Relaxed point defects in Ba2CoO4 (P21/c)

Each is one defect in a periodic cell, named by the atoms that it adds and removes. Nearby atoms may have rearranged, and its site needn't be the most stable one. Unless it was free, the lattice is the bulk crystal's, which may come from another functional.

One interstitial O atom (Ba16Co8O33), relaxed in r2SCAN with the lattice free:
57
Lattice="-0.021 7.6141 -0.0026 5.5251 -0.0117 -10.3675 -17.6812 0.0453 10.3004" pbc="T T T"
Ba 4.17 3.942 -8.454
O 2.296 6.005 -8.45
O 2.663 2.561 -6.603
Co 1.175 1.724 -6.032
Ba 1.301 5.018 -5.975
O -1.414 5.183 -6.033
O 1.512 7.609 -5.858
O -2.01 0.058 -4.491
O 0.829 2.476 -4.425
Ba -1.853 2.639 -4.4
Co -1.716 5.928 -4.431
O -3.189 5.13 -3.767
O -0.275 5.609 -3.41
Ba -4.705 7.605 -3.308
Ba 1.559 0.035 -3.17
Ba -4.789 3.767 -2.025
O -3.077 1.605 -1.851
O -6.214 1.325 -1.502
O -0.152 1.349 -1.504
Ba -1.706 6.504 -1.199
O -1.486 3.907 -0.954
Co -7.714 2.138 -0.911
Co -1.656 2.144 -0.897
Ba -7.491 6.466 -0.9
O -7.374 3.875 -0.776
O -4.331 6.238 -0.846
O -10.184 6.331 -0.771
O -10.914 3.796 0.603
Ba -10.78 1.191 0.672
O -8.04 1.369 0.691
Ba -4.541 1.148 0.762
O -1.895 1.569 0.79
O -4.664 3.761 0.752
Co -10.326 5.443 0.774
Co -4.534 5.53 0.821
O -12.677 6.526 0.989
O -6.063 6.298 1.37
O -8.973 5.696 1.854
O -11.544 6.401 1.86
Ba -7.234 3.761 1.969
Ba -7.606 0.025 3.11
Ba -13.674 0.165 3.132
O -5.746 1.983 3.252
O -11.854 2.236 3.272
O -8.916 2.53 3.7
Co -10.438 1.745 4.25
Ba -10.41 4.971 4.305
O -13.161 5.288 4.291
O -10.227 7.601 4.316
O -10.68 2.442 5.912
O -13.422 0.125 5.959
Ba -13.376 2.741 5.954
Co -13.319 5.972 5.952
O -14.821 5.222 6.6
O -11.875 5.435 6.872
Ba -16.489 3.883 8.257
O -14.646 1.882 8.386
